Relaxed point defects in InAl3P4 (P-43m)

Each is one defect in a periodic cell, named by the atoms that it adds and removes. Nearby atoms may have rearranged, and its site needn't be the most stable one. Unless it was free, the lattice is the bulk crystal's, which may come from another functional.

Na in place of one Al atom (Al17In6NaP24, charge +1, atomic moments summing to 0.5 μB), relaxed in r2SCAN:
48
Lattice="-5.5804 -5.5804 5.5804 -5.5804 5.5804 5.5804 -5.5804 0 -11.1607" pbc="T T T"
P -7.23 1.362 -6.944
Al -8.281 -2.743 -5.647
In -5.568 0.033 -5.616
Al -8.444 2.797 -5.568
P -9.394 -4.378 -4.382
P -7.012 -1.434 -4.136
P -9.745 1.458 -4.109
Na -11.022 -2.819 -2.836
Al -5.574 -2.779 -2.792
Al -2.803 -0.012 -2.789
Al -8.294 0.082 -2.837
Al -11.162 2.817 -2.799
P -7.012 -4.126 -1.456
P -4.134 -1.453 -1.453
P -12.593 1.449 -1.501
P -7.005 1.501 -1.455
P -9.701 4.138 -1.473
P -9.424 -1.243 -1.255
In -11.183 0.016 -0.002
In -5.598 -0.003 -0.006
In -0.095 -0.001 0
Al -8.375 2.809 -0.012
Al -8.286 -2.823 0.06
P -9.692 -4.131 1.444
P -12.584 -1.506 1.415
P -9.702 1.475 1.448
P -7.025 -1.425 1.496
P -1.496 -1.445 1.489
P -4.178 1.457 1.462
P -7.049 4.131 1.457
Al -11.127 -2.792 2.767
Al -5.619 -2.791 2.823
Al -13.843 -0.074 2.817
Al -8.383 0.022 2.797
Al -2.885 -0.018 2.794
Al -5.618 2.793 2.799
P -7.088 -4.111 4.133
P -9.728 -1.436 4.096
P -7.064 1.469 4.147
P -4.17 4.142 4.135
P -4.173 -1.479 4.156
Al -8.46 -2.799 5.563
In -11.153 -0.009 5.593
In -5.61 -0.007 5.603
Al -8.395 2.804 5.6
P -7.254 -1.344 6.943
P -9.755 1.496 7.048
Al -8.455 0.049 8.385

Na in place of one Al atom (Al17In6NaP24, charge +3, atomic moments summing to 0.4 μB), loosely relaxed in r2SCAN:
48
Lattice="-5.5804 -5.5804 5.5804 -5.5804 5.5804 5.5804 -5.5804 0 -11.1607" pbc="T T T"
P -6.974 1.548 -7.136
Al -8.438 2.822 -5.679
Al -8.456 -2.694 -5.627
In -5.738 -0.133 -5.45
P -9.805 1.461 -4.217
P -9.789 -4.047 -4.124
P -7.175 -1.489 -4.056
P -11.201 -2.63 -2.951
Al -2.829 0.037 -2.854
Al -5.644 2.803 -2.851
Al -11.19 2.862 -2.868
Al -5.592 -2.77 -2.806
Al -8.458 0.085 -2.848
P -7.047 -4.095 -1.48
P -9.784 -1.453 -1.537
P -4.163 -1.385 -1.509
P -7.103 1.494 -1.504
P -12.642 1.55 -1.47
P -9.755 4.176 -1.501
Na -9.81 -4.19 -1.367
In -11.231 0.028 -0.06
In -5.582 0.099 -0.069
Al -8.423 2.832 -0.054
In -0.102 0.054 -0.019
Al -8.263 -2.664 0.072
P -12.651 -1.478 1.337
P -9.743 -4.081 1.408
P -1.52 -1.41 1.416
P -9.774 1.493 1.371
P -4.117 1.584 1.417
P -7.1 4.139 1.423
P -7.023 -1.294 1.457
Al -5.594 -2.672 2.749
Al -13.866 -0.061 2.688
Al -8.434 0.109 2.74
Al -2.813 0.084 2.715
Al -5.643 2.842 2.757
P -7.036 -4.065 4.036
P -9.798 -1.364 4.02
P -4.181 -1.341 4.116
P -7.103 1.505 4.101
Al -8.577 -2.863 5.288
Al -8.413 2.872 5.51
In -5.809 -0.064 5.625
In -11.232 -0.005 5.575
P -9.797 1.556 6.933
Al -8.65 0.341 8.518
P -9.749 -1.379 9.65

Na in place of one Al atom (Al35In12NaP48, atomic moments summing to 1 μB), relaxed in r2SCAN:
96
Lattice="5.5804 11.1607 5.5804 5.5804 5.5804 -11.1607 -5.5804 11.1607 -5.5804" pbc="T T T"
Al -0.005 13.971 -13.954
Al 2.784 11.169 -13.943
P 4.121 12.613 -12.604
P 1.463 15.301 -12.623
Al 2.759 8.428 -11.165
In 0 11.188 -11.173
Al 2.794 13.956 -11.165
In 5.531 11.131 -11.103
In 0.036 16.733 -11.125
Al 2.855 19.559 -11.129
P 4.014 9.722 -9.724
P 1.436 12.658 -9.719
P -1.482 15.292 -9.694
P 4.134 15.288 -9.713
P 1.474 18.222 -9.701
P 4.165 20.887 -9.673
Al -2.781 11.181 -8.384
Al 2.764 11.173 -8.424
Al 5.584 13.943 -8.375
Al 0.013 13.981 -8.391
Al 2.8 16.742 -8.379
Al 5.589 19.535 -8.365
Al 2.788 22.331 -8.377
Na 5.591 8.189 -8.273
P 1.434 9.731 -7.051
P -1.426 12.636 -7.079
P 4.108 12.615 -7.06
P 7.008 20.882 -7.056
P 1.464 15.299 -7.045
P 7.031 15.288 -7.039
P 4.115 18.209 -7.049
P 9.683 18.227 -7.039
P 1.452 20.879 -7.043
P 4.11 23.805 -7.046
P 7.228 9.803 -6.935
P 3.811 6.795 -6.792
Al -2.785 8.384 -5.574
In -0.004 11.186 -5.587
In 5.591 11.159 -5.628
Al 2.79 13.948 -5.596
Al -2.724 13.998 -5.632
Al 8.368 13.955 -5.588
In 5.563 16.744 -5.593
In 0.018 16.764 -5.591
Al 2.794 19.546 -5.589
Al 2.696 8.428 -5.526
P -3.866 12.452 -4.303
P 1.42 7.029 -4.091
P -1.405 9.679 -4.131
P 4.128 9.722 -4.143
P 1.461 12.624 -4.126
P 7.029 12.624 -4.128
P -1.427 15.31 -4.132
P 4.111 15.286 -4.137
P 9.698 15.305 -4.133
P 1.471 18.215 -4.129
P 7.01 18.209 -4.142
P 4.127 20.885 -4.139
Al 0 2.803 -2.783
Al 2.779 5.593 -2.774
Al -0.004 8.36 -2.752
Al 5.577 8.385 -2.799
Al -2.706 11.124 -2.776
Al 2.783 11.154 -2.796
Al 5.539 13.927 -2.807
Al 0.011 13.962 -2.793
Al 2.786 16.741 -2.795
Al 8.261 16.681 -2.83
Al -2.737 16.775 -2.781
Al 5.569 19.541 -2.795
Al 0.026 19.559 -2.798
P 4.125 7.052 -1.463
P 1.465 9.7 -1.45
P 4.096 12.615 -1.457
P 6.964 15.248 -1.451
P -1.415 18.246 -1.457
P 4.109 18.21 -1.466
P 1.476 20.887 -1.461
P 1.441 4.147 -1.441
P -1.43 12.626 -1.449
P 1.455 15.298 -1.449
Al 2.79 8.366 0.01
In 0.022 11.164 0.005
In 5.573 11.173 -0.005
Al 2.784 13.958 0.007
Al 8.354 13.96 -0.006
In 0.007 16.765 0.007
In 5.555 16.756 0.002
P 1.463 7.028 1.46
P 4.13 9.712 1.455
P 1.466 12.621 1.467
P 7.029 12.628 1.456
P 4.117 15.293 1.462
P 1.464 18.223 1.465
Al 2.795 11.161 2.795
In 5.56 11.189 5.561

Na in place of one Al atom (Al35In12NaP48, charge -1, atomic moments summing to 0.5 μB), relaxed in r2SCAN:
96
Lattice="5.5804 11.1607 5.5804 5.5804 5.5804 -11.1607 -5.5804 11.1607 -5.5804" pbc="T T T"
Al -0.001 13.959 -13.954
P 4.102 12.625 -12.621
P 1.448 15.3 -12.621
Al 2.774 13.957 -11.17
In -0.041 16.761 -11.183
In 5.586 5.595 -11.15
In 5.54 11.149 -11.148
Al 2.849 19.537 -11.133
P 3.957 9.795 -9.808
P 1.425 12.652 -9.717
P -1.475 15.285 -9.701
P 4.132 15.273 -9.715
P 1.462 18.19 -9.724
P 4.162 20.868 -9.674
Na 5.606 8.358 -8.367
Al -2.78 11.161 -8.38
Al 2.74 11.167 -8.41
Al 5.583 13.93 -8.377
Al -0.002 13.979 -8.396
Al 2.787 16.728 -8.391
Al 0.003 19.521 -8.392
Al 5.585 19.515 -8.372
Al 2.789 22.318 -8.375
Al 8.366 22.314 -8.37
P -1.426 12.622 -7.083
P 4.116 12.594 -7.059
P 4.111 18.186 -7.055
P 7.002 20.863 -7.069
P 1.441 9.699 -7.039
P 1.464 15.281 -7.043
P 7.033 15.27 -7.038
P 9.691 18.199 -7.028
P 1.453 20.859 -7.046
P 4.114 23.786 -7.045
P 3.927 6.918 -6.944
P 7.255 9.826 -6.918
Al 2.732 8.329 -5.562
Al -2.783 8.364 -5.579
In 5.59 11.137 -5.61
In -0.009 11.157 -5.597
Al 2.794 13.927 -5.597
Al -2.732 13.953 -5.615
Al 8.379 13.95 -5.577
In 0.02 16.749 -5.592
In 5.57 16.733 -5.591
Al 2.798 19.529 -5.592
Al 8.323 19.553 -5.595
In 5.582 22.33 -5.594
P -3.899 12.478 -4.258
P 4.12 9.683 -4.151
P 1.419 7.014 -4.079
P -1.411 9.663 -4.133
P 1.457 12.604 -4.135
P 7.03 12.614 -4.125
P -1.422 15.293 -4.135
P 4.115 15.269 -4.14
P 9.698 15.293 -4.122
P 1.478 18.196 -4.128
P 7.016 18.179 -4.134
P 4.13 20.864 -4.138
Al -0.004 2.783 -2.778
Al 2.777 5.566 -2.78
Al -0.004 8.344 -2.763
Al -2.726 11.112 -2.797
Al 2.784 11.127 -2.812
Al 0.009 13.94 -2.795
Al 5.543 13.912 -2.798
Al 2.796 16.725 -2.792
Al 8.307 16.698 -2.77
Al -2.721 16.773 -2.78
Al 5.581 19.523 -2.796
Al 0.038 19.554 -2.802
P 4.128 7.034 -1.467
P 1.465 9.686 -1.452
P -1.432 12.604 -1.453
P 4.094 12.586 -1.463
P 6.977 15.229 -1.46
P 1.456 15.28 -1.452
P -1.406 18.248 -1.462
P 4.121 18.188 -1.462
P 1.476 20.87 -1.46
P 1.447 4.118 -1.44
Al 2.791 8.348 0.004
In 0.017 11.149 0.001
In 5.582 11.159 -0.007
Al 2.787 13.938 0.003
Al 8.36 13.95 -0.002
In 0.001 16.748 0
In 5.576 16.731 0.004
P 4.13 9.697 1.447
P 1.462 7.015 1.457
P 1.469 12.599 1.464
P 7.033 12.614 1.459
P 4.118 15.273 1.458
P 1.46 18.201 1.459
Al 2.802 11.144 2.8
